Relaxed structures: Fm-3m Pd(110) on Pnma YFeO3(001)

4 cells of Pd(110) on 1 of YFeO3(001), with [1-10] along [100]; the film is strained by +1.4% and −2.9% in the plane and +1.6% along its normal. The learned potential PET-MAD placed the film on the substrate, for up to three pairs of terminations. DFT then relaxed up to 6 Å on each side of the interface, with the rest of the substrate held and the rest of the film rigid, and the same atoms of each slab alone.

The interface (Fe18O54Pd36Y18), relaxed in r2SCAN+rVV10:
126
Lattice="5.5883 0 0 0 7.5678 0 0 0 50.4" pbc="T T F"
O 1.863 0.179 7.544
O 1.863 3.605 7.544
O 0.154 5.675 7.997
Y 2.989 1.895 8.305
Fe 0.194 3.8 8.438
Y 2.457 5.678 8.364
Fe 0.194 7.552 8.44
O 5.286 1.894 8.609
O 3.95 4.162 9.37
O 3.953 7.188 9.369
O 1.101 4.125 10.104
O 1.102 7.222 10.105
O 2.586 1.892 10.441
Y 5.206 5.674 10.826
Fe 2.824 3.789 10.994
Fe 2.825 7.564 10.993
Y 0.389 1.892 11.101
O 3.023 5.676 11.535
O 4.485 0.44 12.02
O 4.484 3.344 12.02
O 1.701 0.429 12.595
O 1.701 3.355 12.595
O 0.217 5.676 13.023
Y 3.186 1.892 13.505
Fe 0 0 13.604
Fe 0 3.784 13.604
Y 2.402 5.676 13.704
O 5.371 1.892 14.186
O 3.887 4.213 14.614
O 3.887 7.139 14.614
O 1.093 4.213 15.222
O 1.093 7.139 15.222
O 2.577 1.892 15.65
Y 5.196 5.676 16.132
Fe 2.794 0 16.231
Fe 2.794 3.784 16.231
Y 0.392 1.892 16.33
O 3.011 5.676 16.812
O 4.496 0.429 17.24
O 4.496 3.355 17.24
O 1.701 0.429 17.849
O 1.701 3.355 17.849
O 0.217 5.676 18.276
Y 3.186 1.892 18.759
Fe 0 0 18.858
Fe 0 3.784 18.858
Y 2.402 5.676 18.957
O 5.371 1.892 19.439
O 3.887 4.213 19.867
O 3.887 7.139 19.867
O 1.093 4.213 20.475
O 1.093 7.139 20.475
O 2.577 1.892 20.903
Y 5.196 5.676 21.385
Fe 2.794 0 21.484
Fe 2.794 3.784 21.484
Y 0.392 1.892 21.583
O 3.011 5.676 22.066
O 4.496 0.429 22.493
O 4.496 3.355 22.493
O 1.701 0.429 23.102
O 1.701 3.355 23.102
O 0.217 5.676 23.529
Y 3.186 1.892 24.012
Fe 0 0 24.111
Fe 0 3.784 24.111
Y 2.402 5.676 24.21
O 5.371 1.892 24.692
O 3.886 4.218 25.105
O 3.889 7.132 25.113
O 1.099 4.229 25.718
O 1.1 7.13 25.724
O 2.575 1.886 26.155
Fe 2.788 3.778 26.711
Y 5.209 5.684 26.651
Fe 2.796 7.566 26.727
Y 0.4 1.879 26.836
O 3.029 5.673 27.307
O 4.505 0.419 27.679
O 4.5 3.356 27.655
O 1.674 3.369 28.333
O 1.663 0.41 28.351
O 0.261 5.665 28.874
Y 3.184 1.878 29.25
Fe 5.531 3.782 29.298
Fe 5.579 0.037 29.379
Y 2.453 5.631 29.42
O 5.482 1.91 29.874
O 3.751 7.335 30.029
O 3.738 3.978 30.075
Pd 0.76 3.218 31.687
Pd 0.787 7.076 31.783
Pd 3.559 3.285 31.955
Pd 3.581 7.071 31.986
Pd 2.119 5.135 33.149
Pd 2.15 1.388 33.204
Pd 4.985 1.392 33.242
Pd 4.995 5.152 33.196
Pd 0.78 3.271 34.585
Pd 3.565 3.275 34.606
Pd 0.78 7.034 34.596
Pd 3.564 7.033 34.593
Pd 2.176 1.372 35.991
Pd 4.971 1.372 36.003
Pd 2.176 5.154 35.992
Pd 4.968 5.153 36.002
Pd 0.779 3.262 37.404
Pd 3.573 3.262 37.404
Pd 0.779 7.046 37.404
Pd 3.573 7.046 37.404
Pd 2.177 1.371 38.773
Pd 4.971 1.371 38.773
Pd 2.177 5.155 38.773
Pd 4.971 5.155 38.773
Pd 0.783 3.264 40.169
Pd 3.577 3.264 40.169
Pd 0.783 7.048 40.169
Pd 3.577 7.048 40.169
Pd 2.181 1.371 41.592
Pd 4.975 1.371 41.592
Pd 2.181 5.155 41.592
Pd 4.975 5.155 41.592
Pd 0.784 3.263 42.894
Pd 3.578 3.263 42.894
Pd 0.784 7.047 42.894
Pd 3.578 7.047 42.894

The strained slab of Fm-3m Pd(110) alone (Pd36), relaxed in r2SCAN+rVV10:
36
Lattice="5.5883 0 0 0 7.5678 0 0 0 24" pbc="T T F"
Pd 0.78 3.26 6.514
Pd 3.574 3.26 6.514
Pd 0.78 7.043 6.514
Pd 3.574 7.043 6.514
Pd 2.176 1.368 7.804
Pd 4.97 1.368 7.804
Pd 2.176 5.152 7.804
Pd 4.97 5.152 7.804
Pd 0.777 3.259 9.225
Pd 3.571 3.259 9.225
Pd 0.777 7.043 9.225
Pd 3.571 7.043 9.225
Pd 2.174 1.367 10.616
Pd 4.968 1.367 10.616
Pd 2.174 5.151 10.616
Pd 4.968 5.151 10.616
Pd 0.776 3.259 12.005
Pd 3.57 3.259 12.005
Pd 0.776 7.043 12.005
Pd 3.57 7.043 12.005
Pd 2.175 1.368 13.374
Pd 4.969 1.368 13.374
Pd 2.175 5.152 13.374
Pd 4.969 5.152 13.374
Pd 0.781 3.261 14.77
Pd 3.575 3.261 14.77
Pd 0.781 7.045 14.77
Pd 3.575 7.045 14.77
Pd 2.178 1.368 16.193
Pd 4.972 1.368 16.193
Pd 2.178 5.152 16.193
Pd 4.972 5.152 16.193
Pd 0.782 3.26 17.495
Pd 3.576 3.26 17.495
Pd 0.782 7.043 17.495
Pd 3.576 7.043 17.495
